Relaxed structures from a DFT study of C on Si's site next to interstitial O in Si (Fd-3m)

They can include metastable forms and reference structures, such as a clean host or a free molecule. Learned potentials proposed many of the starting structures, and made any amorphous part.

A periodic cell (COSi255), relaxed in HSE06:
257
Lattice="-10.8781 10.8781 10.8781 10.8781 -10.8781 10.8781 10.8781 10.8781 -10.8781" pbc="T T T"
Si 8.158 10.873 -8.156
Si 6.796 9.513 -6.797
Si 12.227 9.519 -6.802
Si 8.151 8.148 -5.438
Si 5.45 10.876 -5.427
Si 10.877 10.876 -5.437
Si 14.947 4.1 -4.067
Si 6.787 6.782 -4.086
Si 12.231 6.8 -4.082
Si 4.081 9.515 -4.079
Si 9.515 9.513 -4.079
Si 6.819 12.234 -4.059
Si 4.083 14.961 -4.08
Si 16.298 2.731 -2.706
Si 8.152 5.436 -2.722
Si 13.592 5.465 -2.7
Si 5.442 8.154 -2.722
Si 10.874 8.155 -2.721
Si 2.722 10.878 -2.721
Si 8.19 10.876 -2.688
Si 5.445 13.598 -2.715
Si 14.948 1.356 -1.355
Si 6.79 4.071 -1.373
Si 12.235 4.063 -1.379
Si 4.08 6.778 -1.382
Si 9.513 6.798 -1.361
Si 1.361 9.518 -1.362
Si 6.803 9.516 -1.357
Si 12.24 9.507 -1.361
Si 4.081 12.239 -1.36
Si 1.361 4.13 -1.312
Si -0.003 0.004 0.004
Si 16.305 -0.001 0.011
Si 2.721 2.722 0.001
Si 8.154 2.72 -0.006
Si 13.59 2.715 -0.002
Si 5.443 5.436 -0.005
Si 10.876 5.413 -0.031
Si -0.006 5.475 0.031
Si 2.722 8.148 -0.012
Si 8.165 8.167 0.008
Si 0.002 10.881 -0.003
Si 5.441 10.879 0.001
Si 2.718 13.612 -0.016
Si 12.262 6.755 1.298
Si 14.948 -1.364 1.368
Si 1.358 1.365 1.361
Si 6.799 1.361 1.357
Si 12.229 1.356 1.356
Si 17.671 1.356 1.368
Si 4.084 4.081 1.36
Si 9.518 4.082 1.355
Si 14.962 4.068 1.354
Si 1.362 6.819 1.379
Si 6.804 6.802 1.358
Si -1.359 9.527 1.364
Si 4.08 9.514 1.353
Si 9.541 9.523 1.365
Si 1.362 12.245 1.351
Si 6.807 12.231 1.365
Si 4.078 14.959 1.355
Si 1.357 17.677 1.357
Si 10.994 8.177 2.633
Si 2.722 0 2.719
Si 8.159 0 2.717
Si 13.591 -0.001 2.726
Si -0.006 2.727 2.721
Si 5.455 2.734 2.721
Si 10.877 2.721 2.716
Si 16.318 2.715 2.726
Si 2.721 5.44 2.722
Si 13.611 5.43 2.706
Si 8.198 5.481 2.721
Si -0.001 8.171 2.732
Si 5.439 8.159 2.719
Si 2.719 10.878 2.716
Si 8.167 10.882 2.738
Si -0.002 13.596 2.716
Si 5.438 13.6 2.718
Si 2.716 16.318 2.717
Si -0.013 19.025 2.72
Si 4.06 -4.059 4.076
Si 6.8 -1.36 4.077
Si 12.232 -1.363 4.084
Si -1.356 1.355 4.08
Si 4.087 1.367 4.076
Si 9.519 1.361 4.078
Si 14.961 1.356 4.087
Si -4.061 4.063 4.081
Si 1.361 4.079 4.082
Si 6.824 4.104 4.076
Si 12.245 4.08 4.071
Si -1.358 6.8 4.086
Si 4.081 6.798 4.081
Si 9.597 6.863 4.061
Si 1.363 9.519 4.089
Si 6.796 9.522 4.08
Si -1.363 12.235 4.077
Si 4.077 12.243 4.08
Si 9.4 12.345 4.119
Si 1.356 14.957 4.077
Si -1.382 17.656 4.076
Si 5.407 -5.403 5.444
Si 10.876 -5.442 5.441
Si 2.706 -2.707 5.44
Si 8.159 -2.719 5.437
Si 13.599 -2.724 5.437
Si 5.441 0.003 5.437
Si 10.872 0 5.444
Si -2.705 2.709 5.446
Si 2.722 2.718 5.44
Si 8.165 2.727 5.436
Si 13.6 2.721 5.439
Si -5.408 5.413 5.44
Si 0.002 5.434 5.446
Si 5.445 5.443 5.439
Si 10.892 5.453 5.424
Si -2.718 8.155 5.443
Si 8.177 8.172 5.426
Si -0.003 10.876 5.44
Si 5.434 10.882 5.441
Si -2.734 13.591 5.43
Si 2.717 13.605 5.445
Si -0.007 16.312 5.437
Si 2.718 8.147 5.451
Si 12.255 6.863 6.72
Si -4.13 12.227 6.743
Si 9.499 -6.766 6.817
Si 6.789 -4.063 6.801
Si 12.238 -4.084 6.797
Si 4.075 -1.351 6.798
Si 9.509 -1.36 6.807
Si 1.362 1.357 6.801
Si 6.802 1.364 6.796
Si 12.238 1.361 6.798
Si -1.354 4.074 6.81
Si 4.083 4.079 6.799
Si 9.528 4.092 6.788
Si -4.078 6.798 6.803
Si 1.362 6.778 6.82
Si 6.814 6.805 6.786
Si -1.361 9.513 6.801
Si 4.079 9.516 6.8
Si 9.484 9.534 6.832
Si 1.359 12.233 6.794
Si 6.774 12.254 6.811
Si -1.371 14.952 6.792
Si 13.599 -5.474 8.125
Si 13.595 5.481 8.118
Si 10.89 8.172 8.14
Si -2.752 10.876 8.126
Si -5.45 13.585 8.14
Si -0.008 13.587 8.144
Si 10.847 -8.07 8.244
Si 8.144 -5.414 8.172
Si 5.435 -2.706 8.16
Si 10.88 -2.719 8.158
Si 2.72 0.002 8.165
Si 8.145 0.003 8.171
Si 0.008 2.713 8.172
Si 5.442 2.723 8.156
Si 10.88 2.727 8.152
Si -2.718 5.436 8.164
Si 2.72 5.405 8.191
Si 8.165 5.443 8.152
Si -0.002 8.148 8.165
Si -5.448 8.167 8.152
Si 5.445 8.157 8.154
Si 2.716 10.873 8.159
Si 8.132 10.902 8.184
Si 9.506 -9.502 9.543
Si 6.792 -6.79 9.524
Si 9.515 -4.063 9.527
Si 4.084 -4.042 9.545
Si 6.777 -1.355 9.54
Si 4.085 1.364 9.519
Si 9.52 1.364 9.515
Si -4.067 4.071 9.526
Si 6.804 4.083 9.513
Si 12.241 4.104 9.492
Si -6.798 6.802 9.512
Si -1.354 6.782 9.529
Si 4.083 6.794 9.517
Si 9.53 6.805 9.503
Si -9.52 9.522 9.52
Si -4.082 9.516 9.513
Si 1.357 9.513 9.52
Si 6.785 9.521 9.531
Si -6.805 12.231 9.51
Si -1.381 12.234 9.498
Si -1.304 1.349 9.569
Si 1.369 4.023 9.572
Si 8.145 -8.147 10.896
Si 5.435 -5.43 10.881
Si 2.734 -2.665 10.918
Si 8.157 -2.706 10.881
Si 0.084 -0.014 10.945
Si 5.413 0.01 10.903
Si -2.702 2.707 10.888
Si 8.16 2.723 10.874
Si -5.435 5.436 10.874
Si 0.006 5.414 10.893
Si 5.44 5.434 10.877
Si 10.877 5.443 10.871
Si -8.159 8.159 10.877
Si -2.718 8.153 10.874
Si 2.719 8.152 10.88
Si 8.163 8.157 10.871
Si -5.441 10.879 10.875
Si -0.013 10.876 10.866
Si 2.727 2.638 10.956
Si 9.505 -6.778 12.248
Si 6.772 -4.042 12.233
Si 6.797 1.364 12.231
Si 4.081 4.067 12.235
Si 9.517 4.079 12.234
Si -4.058 6.778 12.236
Si 1.362 6.787 12.242
Si 6.799 6.794 12.233
Si -6.793 9.514 12.237
Si -1.361 9.515 12.235
Si 9.516 9.516 12.237
Si 3.966 -1.187 12.35
Si -1.298 4.005 12.259
Si 1.584 1.124 12.431
C 2.827 -0.061 13.49
Si 8.138 -5.414 13.603
Si 5.398 -2.665 13.582
Si 8.151 0.002 13.597
Si 0.078 2.608 13.631
Si 5.36 2.638 13.589
Si -2.687 5.404 13.595
Si 2.716 5.419 13.601
Si 8.125 5.405 13.596
Si -5.428 8.148 13.594
Si 0.001 8.154 13.596
Si 5.437 8.152 13.598
Si 1.772 -1.315 14.545
Si 3.885 1.124 14.732
Si 4.141 -4.123 14.933
Si 6.744 4.023 14.947
Si 6.799 -1.371 14.954
Si -4.128 4.13 14.955
Si 1.351 4.06 14.965
Si -1.358 6.794 14.956
Si 4.075 6.787 14.954
O 0.888 -0.304 15.428
Si 2.805 -2.701 16.2
Si 5.371 -0.014 16.233
Si 2.686 2.608 16.239
Si -2.806 2.808 16.347
Si 5.423 5.414 16.311
Si -0.19 0.26 16.507
Si 4.057 4.005 17.614
Si 4.073 -1.356 17.654
Si 1.319 1.467 17.794
Si 2.7 0.004 19.027

A periodic cell (COSi255), relaxed in DD-r2SCAN (8.5% exact exchange):
257
Lattice="-10.8755 10.8755 10.8755 10.8755 -10.8755 10.8755 10.8755 10.8755 -10.8755" pbc="T T T"
Si 8.156 10.87 -8.154
Si 6.795 9.51 -6.796
Si 12.225 9.517 -6.801
Si 8.149 8.146 -5.437
Si 5.449 10.874 -5.426
Si 10.874 10.873 -5.436
Si 14.943 4.098 -4.067
Si 6.786 6.781 -4.085
Si 12.228 6.798 -4.081
Si 4.08 9.512 -4.078
Si 9.513 9.51 -4.078
Si 6.817 12.231 -4.059
Si 4.083 14.957 -4.08
Si 16.295 2.73 -2.706
Si 8.151 5.435 -2.721
Si 13.589 5.462 -2.7
Si 5.441 8.151 -2.721
Si 10.872 8.153 -2.721
Si 2.721 10.876 -2.72
Si 8.188 10.873 -2.688
Si 5.444 13.595 -2.715
Si 14.944 1.356 -1.355
Si 6.789 4.07 -1.372
Si 12.232 4.063 -1.378
Si 4.079 6.776 -1.381
Si 9.511 6.796 -1.361
Si 1.362 9.516 -1.361
Si 6.802 9.514 -1.357
Si 12.237 9.504 -1.361
Si 4.081 12.236 -1.36
Si 1.361 4.128 -1.313
Si -0.002 0.003 0.004
Si 16.302 -0.001 0.011
Si 2.72 2.721 0
Si 8.152 2.719 -0.006
Si 13.587 2.714 -0.002
Si 19.018 2.73 0.018
Si 5.442 5.435 -0.005
Si 10.874 5.412 -0.031
Si -0.006 5.473 0.031
Si 2.722 8.146 -0.012
Si 8.163 8.165 0.008
Si 0.002 10.878 -0.003
Si 5.44 10.876 0.001
Si 2.717 13.608 -0.016
Si 12.259 6.754 1.298
Si 14.946 -1.364 1.367
Si 1.358 1.364 1.361
Si 6.797 1.36 1.356
Si 12.226 1.356 1.356
Si 17.667 1.356 1.368
Si 4.083 4.08 1.359
Si 9.516 4.081 1.355
Si 14.959 4.067 1.354
Si 1.362 6.817 1.378
Si 6.803 6.801 1.358
Si -1.359 9.524 1.363
Si 4.079 9.511 1.353
Si 9.539 9.52 1.365
Si 1.362 12.242 1.351
Si 6.805 12.228 1.365
Si 4.078 14.955 1.354
Si 1.357 17.672 1.357
Si 10.99 8.175 2.634
Si 2.722 0 2.718
Si 8.158 0 2.716
Si 13.588 -0.001 2.724
Si -0.006 2.726 2.72
Si 5.453 2.733 2.72
Si 10.875 2.72 2.716
Si 16.314 2.714 2.725
Si 2.72 5.438 2.721
Si 13.607 5.428 2.705
Si 8.196 5.479 2.72
Si -0.001 8.168 2.731
Si 5.438 8.157 2.718
Si 2.719 10.876 2.715
Si 8.166 10.879 2.738
Si -0.001 13.593 2.716
Si 5.437 13.597 2.717
Si 2.716 16.314 2.717
Si -0.012 19.02 2.719
Si 4.059 -4.058 4.075
Si 6.798 -1.36 4.076
Si 12.23 -1.363 4.083
Si -1.356 1.354 4.079
Si 4.086 1.366 4.075
Si 9.517 1.361 4.077
Si 14.957 1.356 4.086
Si -4.06 4.063 4.08
Si 1.361 4.077 4.081
Si 6.822 4.103 4.075
Si 12.243 4.079 4.07
Si -1.357 6.798 4.084
Si 4.08 6.797 4.08
Si 9.594 6.86 4.061
Si -4.077 9.504 4.075
Si 1.362 9.517 4.088
Si 6.795 9.519 4.079
Si -1.362 12.232 4.076
Si 4.076 12.24 4.079
Si 9.397 12.342 4.119
Si 1.356 14.953 4.076
Si -1.381 17.651 4.075
Si 5.406 -5.402 5.443
Si 10.873 -5.441 5.439
Si 2.706 -2.707 5.438
Si 8.157 -2.719 5.435
Si 13.596 -2.724 5.436
Si 5.44 0.002 5.435
Si 10.87 0 5.443
Si -2.705 2.709 5.444
Si 2.722 2.717 5.438
Si 8.163 2.726 5.435
Si 13.597 2.72 5.438
Si -5.408 5.413 5.438
Si 0.002 5.433 5.444
Si 5.444 5.441 5.438
Si 10.89 5.451 5.423
Si 2.718 8.145 5.449
Si -2.717 8.153 5.441
Si 8.175 8.17 5.425
Si -0.003 10.873 5.438
Si 5.433 10.879 5.439
Si -2.733 13.587 5.429
Si 2.717 13.602 5.443
Si -0.007 16.308 5.435
Si 12.252 6.86 6.719
Si -4.128 12.224 6.742
Si 9.496 -6.764 6.816
Si 6.788 -4.063 6.799
Si 12.236 -4.084 6.795
Si 4.074 -1.351 6.796
Si 9.508 -1.36 6.804
Si 1.361 1.357 6.799
Si 6.8 1.364 6.794
Si 12.236 1.361 6.796
Si -1.353 4.073 6.808
Si 4.082 4.078 6.797
Si 9.526 4.09 6.787
Si -4.077 6.796 6.802
Si 1.362 6.776 6.818
Si 6.812 6.803 6.785
Si -1.361 9.51 6.799
Si 4.078 9.513 6.799
Si 9.485 9.531 6.828
Si 1.358 12.23 6.793
Si 6.772 12.251 6.809
Si -1.371 14.948 6.791
Si 13.596 -5.472 8.124
Si 10.878 2.726 8.15
Si 8.163 5.442 8.149
Si 13.593 5.479 8.117
Si -5.447 8.165 8.149
Si 10.887 8.17 8.138
Si -2.75 10.873 8.125
Si -5.449 13.582 8.138
Si -0.007 13.584 8.142
Si 10.845 -8.069 8.242
Si 8.142 -5.413 8.17
Si 5.434 -2.706 8.157
Si 10.877 -2.719 8.156
Si 2.72 0.002 8.163
Si 8.144 0.003 8.168
Si 0.008 2.712 8.17
Si 5.441 2.722 8.154
Si -2.717 5.434 8.162
Si 2.72 5.404 8.189
Si -0.001 8.146 8.163
Si 5.444 8.155 8.152
Si 2.716 10.87 8.157
Si 8.132 10.898 8.181
Si 9.503 -9.501 9.54
Si 6.791 -6.789 9.522
Si 9.513 -4.063 9.524
Si 4.083 -4.043 9.541
Si 6.776 -1.355 9.536
Si 4.085 1.363 9.517
Si 9.518 1.364 9.512
Si -4.066 4.07 9.524
Si 6.802 4.082 9.51
Si 12.238 4.103 9.49
Si -6.796 6.801 9.51
Si -1.353 6.781 9.527
Si 4.082 6.792 9.515
Si 9.528 6.803 9.5
Si -9.517 9.519 9.518
Si -4.081 9.514 9.511
Si 1.357 9.51 9.518
Si 6.784 9.519 9.528
Si -6.803 12.228 9.507
Si -1.379 12.231 9.496
Si -1.305 1.349 9.565
Si 1.369 4.023 9.569
Si 5.434 -5.429 10.879
Si 2.734 -2.666 10.914
Si 8.155 -2.706 10.879
Si 0.083 -0.014 10.941
Si 5.414 0.009 10.899
Si -2.701 2.706 10.886
Si 8.159 2.722 10.871
Si -5.433 5.435 10.871
Si 0.006 5.413 10.89
Si 5.438 5.432 10.874
Si 10.875 5.441 10.869
Si 2.718 8.149 10.877
Si -8.157 8.156 10.875
Si -2.717 8.151 10.871
Si 8.161 8.155 10.868
Si -5.439 10.876 10.872
Si -0.012 10.874 10.864
Si 2.727 2.638 10.952
Si 9.504 -6.778 12.244
Si 6.772 -4.043 12.229
Si 6.796 1.363 12.228
Si 4.08 4.066 12.232
Si 9.515 4.078 12.23
Si -4.058 6.777 12.233
Si 1.362 6.785 12.239
Si 6.797 6.792 12.23
Si -6.791 9.511 12.233
Si -1.36 9.512 12.232
Si 9.514 9.513 12.234
Si 3.969 -1.19 12.343
Si -1.298 4.005 12.256
Si 1.582 1.124 12.426
C 2.828 -0.065 13.485
Si 8.137 -5.414 13.599
Si 5.399 -2.666 13.578
Si 8.15 0.002 13.593
Si 0.076 2.608 13.628
Si 5.36 2.638 13.586
Si -2.687 5.404 13.592
Si 2.715 5.417 13.598
Si 8.124 5.404 13.592
Si -5.427 8.146 13.591
Si 5.436 8.149 13.594
Si 0.001 8.152 13.592
Si 1.77 -1.314 14.542
Si 3.887 1.124 14.731
Si 4.138 -4.121 14.929
Si 6.744 4.023 14.944
Si -4.126 4.129 14.951
Si 1.351 4.058 14.961
Si -1.358 6.792 14.952
Si 4.074 6.785 14.95
O 0.889 -0.297 15.418
Si 2.802 -2.7 16.198
Si 5.372 -0.014 16.23
Si 2.685 2.608 16.236
Si -2.806 2.807 16.343
Si 5.422 5.413 16.307
Si -0.188 0.259 16.5
Si 4.072 -1.355 17.649
Si 4.057 4.004 17.611
Si 1.318 1.466 17.79
Si 2.699 0.003 19.022

A periodic cell (COSi255), relaxed in r2SCAN:
257
Lattice="-10.8885 10.8885 10.8885 10.8885 -10.8885 10.8885 10.8885 10.8885 -10.8885" pbc="T T T"
Si 8.166 10.883 -8.164
Si 6.803 9.521 -6.804
Si 12.239 9.528 -6.809
Si 8.159 8.156 -5.444
Si 5.455 10.886 -5.433
Si 10.887 10.886 -5.442
Si 14.961 4.103 -4.072
Si 6.794 6.789 -4.09
Si 12.243 6.806 -4.086
Si 4.085 9.524 -4.083
Si 9.524 9.522 -4.083
Si 6.825 12.246 -4.064
Si 4.087 14.975 -4.084
Si 16.314 2.733 -2.709
Si 8.161 5.441 -2.725
Si 13.605 5.468 -2.703
Si 5.447 8.161 -2.724
Si 10.885 8.162 -2.724
Si 2.725 10.888 -2.724
Si 8.198 10.886 -2.691
Si 5.45 13.611 -2.718
Si 14.962 1.357 -1.356
Si 6.797 4.075 -1.374
Si 12.247 4.067 -1.38
Si 4.084 6.784 -1.382
Si 9.522 6.804 -1.363
Si 1.363 9.527 -1.363
Si 6.81 9.525 -1.358
Si 12.252 9.516 -1.363
Si 4.086 12.25 -1.362
Si 1.363 4.134 -1.314
Si -0.002 0.003 0.004
Si 16.321 -0.001 0.01
Si 2.723 2.724 0
Si 8.162 2.723 -0.006
Si 13.604 2.717 -0.002
Si 19.041 2.733 0.018
Si 5.448 5.442 -0.005
Si 10.887 5.419 -0.031
Si -0.006 5.479 0.031
Si 2.725 8.156 -0.012
Si 8.173 8.175 0.009
Si 0.002 10.891 -0.003
Si 5.447 10.889 0.001
Si 2.721 13.625 -0.016
Si 12.273 6.762 1.3
Si 14.964 -1.366 1.369
Si 1.36 1.366 1.362
Si 6.805 1.362 1.358
Si 12.241 1.357 1.357
Si 17.688 1.357 1.37
Si 4.088 4.085 1.361
Si 9.528 4.086 1.356
Si 14.977 4.072 1.355
Si 1.364 6.825 1.38
Si 6.811 6.809 1.36
Si -1.36 9.536 1.365
Si 4.084 9.523 1.355
Si 9.551 9.532 1.367
Si 6.814 12.242 1.366
Si 1.363 12.256 1.353
Si 4.083 14.973 1.356
Si 1.358 17.693 1.358
Si 11.003 8.184 2.638
Si 2.725 0 2.721
Si 8.167 0 2.719
Si 13.604 -0.001 2.728
Si -0.006 2.729 2.723
Si 5.46 2.736 2.723
Si 10.888 2.723 2.719
Si 16.334 2.717 2.728
Si 2.724 5.445 2.724
Si 13.624 5.435 2.708
Si 8.206 5.485 2.723
Si -0.001 8.178 2.734
Si 5.444 8.166 2.722
Si 2.722 10.889 2.719
Si 8.175 10.892 2.742
Si -0.001 13.609 2.719
Si 5.443 13.613 2.72
Si 2.719 16.333 2.72
Si -0.012 19.043 2.722
Si 4.064 -4.063 4.08
Si 6.807 -1.361 4.08
Si 12.244 -1.364 4.088
Si -1.357 1.356 4.083
Si 4.091 1.368 4.08
Si 9.528 1.362 4.082
Si 14.975 1.357 4.091
Si -4.065 4.068 4.085
Si 1.363 4.082 4.085
Si 6.83 4.108 4.079
Si 12.257 4.084 4.075
Si -1.359 6.806 4.089
Si 4.085 6.805 4.085
Si 9.605 6.868 4.066
Si -4.082 9.516 4.08
Si 1.364 9.528 4.093
Si 6.803 9.531 4.084
Si -1.364 12.247 4.081
Si 4.081 12.255 4.083
Si 9.408 12.357 4.124
Si 1.358 14.971 4.081
Si -1.383 17.673 4.08
Si 5.412 -5.409 5.449
Si 10.886 -5.448 5.446
Si 2.709 -2.71 5.444
Si 8.167 -2.722 5.442
Si 13.612 -2.727 5.442
Si 5.446 0.002 5.442
Si 10.883 0 5.449
Si 2.725 2.721 5.445
Si 8.173 2.73 5.441
Si 13.613 2.723 5.444
Si -5.414 5.419 5.445
Si 5.45 5.448 5.444
Si 10.903 5.457 5.43
Si -2.721 8.162 5.447
Si 8.185 8.18 5.432
Si -0.003 10.886 5.445
Si 5.44 10.892 5.446
Si -2.736 13.603 5.435
Si 2.72 13.618 5.449
Si -0.007 16.327 5.442
Si -2.708 2.712 5.451
Si 0.002 5.439 5.45
Si 2.721 8.154 5.456
Si 12.266 6.868 6.727
Si 9.508 -6.772 6.824
Si 6.796 -4.068 6.807
Si 12.25 -4.089 6.803
Si 4.079 -1.353 6.804
Si 9.519 -1.361 6.812
Si 1.363 1.358 6.807
Si 6.808 1.365 6.802
Si 12.251 1.362 6.804
Si -1.355 4.078 6.816
Si 4.087 4.083 6.805
Si 9.537 4.095 6.795
Si -4.082 6.804 6.81
Si 1.364 6.784 6.826
Si 6.82 6.811 6.793
Si -1.362 9.522 6.808
Si 4.083 9.524 6.807
Si 9.496 9.542 6.836
Si -4.133 12.239 6.75
Si 1.36 12.244 6.801
Si 6.78 12.265 6.817
Si -1.372 14.966 6.799
Si 13.612 -5.478 8.134
Si 13.609 5.485 8.126
Si 10.9 8.18 8.148
Si -2.754 10.886 8.134
Si -5.455 13.598 8.148
Si 8.152 -5.419 8.18
Si 5.44 -2.709 8.167
Si 10.89 -2.722 8.165
Si 2.723 0.002 8.172
Si 8.154 0.003 8.178
Si 0.008 2.715 8.179
Si 5.448 2.725 8.164
Si 10.891 2.729 8.159
Si -2.72 5.441 8.171
Si 2.724 5.41 8.198
Si 8.173 5.448 8.159
Si -5.453 8.174 8.159
Si -0.001 8.156 8.173
Si 5.451 8.165 8.161
Si 2.719 10.883 8.167
Si 8.142 10.911 8.19
Si -0.007 13.6 8.152
Si 10.857 -8.078 8.252
Si 6.799 -6.797 9.533
Si 9.525 -4.068 9.536
Si 6.785 -1.357 9.547
Si 4.09 1.365 9.528
Si 9.53 1.365 9.524
Si -4.071 4.075 9.535
Si 6.811 4.087 9.522
Si 12.253 4.107 9.502
Si -6.804 6.809 9.521
Si -1.355 6.789 9.538
Si 4.087 6.8 9.527
Si 9.539 6.811 9.512
Si -9.529 9.531 9.529
Si -4.086 9.525 9.522
Si 1.359 9.521 9.529
Si 6.793 9.53 9.539
Si -6.811 12.242 9.518
Si -1.381 12.246 9.507
Si 9.515 -9.512 9.552
Si 4.088 -4.048 9.552
Si -1.306 1.351 9.576
Si 1.37 4.028 9.58
Si 5.44 -5.435 10.892
Si 2.738 -2.669 10.927
Si 8.165 -2.709 10.891
Si 5.421 0.009 10.911
Si -2.704 2.709 10.898
Si 8.168 2.725 10.884
Si -5.44 5.442 10.884
Si 0.006 5.419 10.903
Si 5.445 5.439 10.887
Si 10.888 5.448 10.882
Si -8.166 8.166 10.888
Si -2.72 8.161 10.884
Si 2.722 8.159 10.89
Si 8.171 8.165 10.881
Si -5.446 10.889 10.885
Si -0.012 10.887 10.877
Si 0.083 -0.014 10.954
Si 2.73 2.641 10.965
Si 6.78 -4.048 12.244
Si 6.804 1.365 12.242
Si 4.085 4.071 12.247
Si 9.527 4.083 12.245
Si -4.062 6.785 12.248
Si 6.805 6.8 12.245
Si -6.799 9.523 12.248
Si -1.362 9.524 12.247
Si 9.525 9.524 12.249
Si 9.515 -6.786 12.259
Si -1.3 4.009 12.27
Si 1.364 6.793 12.253
Si 3.975 -1.192 12.357
Si 1.583 1.126 12.44
C 2.832 -0.066 13.5
Si 8.147 -5.42 13.615
Si 5.405 -2.669 13.594
Si 8.16 0.002 13.609
Si 0.076 2.611 13.644
Si 5.367 2.641 13.602
Si -2.69 5.41 13.608
Si 2.718 5.424 13.614
Si 8.134 5.41 13.608
Si -5.433 8.156 13.607
Si 0.001 8.162 13.608
Si 5.442 8.159 13.61
Si 1.772 -1.317 14.559
Si 3.893 1.126 14.749
Si 4.143 -4.126 14.947
Si 6.752 4.028 14.962
Si -4.131 4.134 14.969
Si 1.353 4.063 14.979
Si -1.359 6.8 14.97
Si 4.079 6.793 14.968
O 0.891 -0.294 15.435
Si 2.805 -2.703 16.218
Si 5.378 -0.014 16.249
Si 2.688 2.611 16.256
Si 5.429 5.419 16.326
Si -2.809 2.811 16.363
Si -0.189 0.26 16.521
Si 4.062 4.009 17.632
Si 4.077 -1.357 17.67
Si 1.32 1.468 17.812
Si 2.702 0.003 19.045
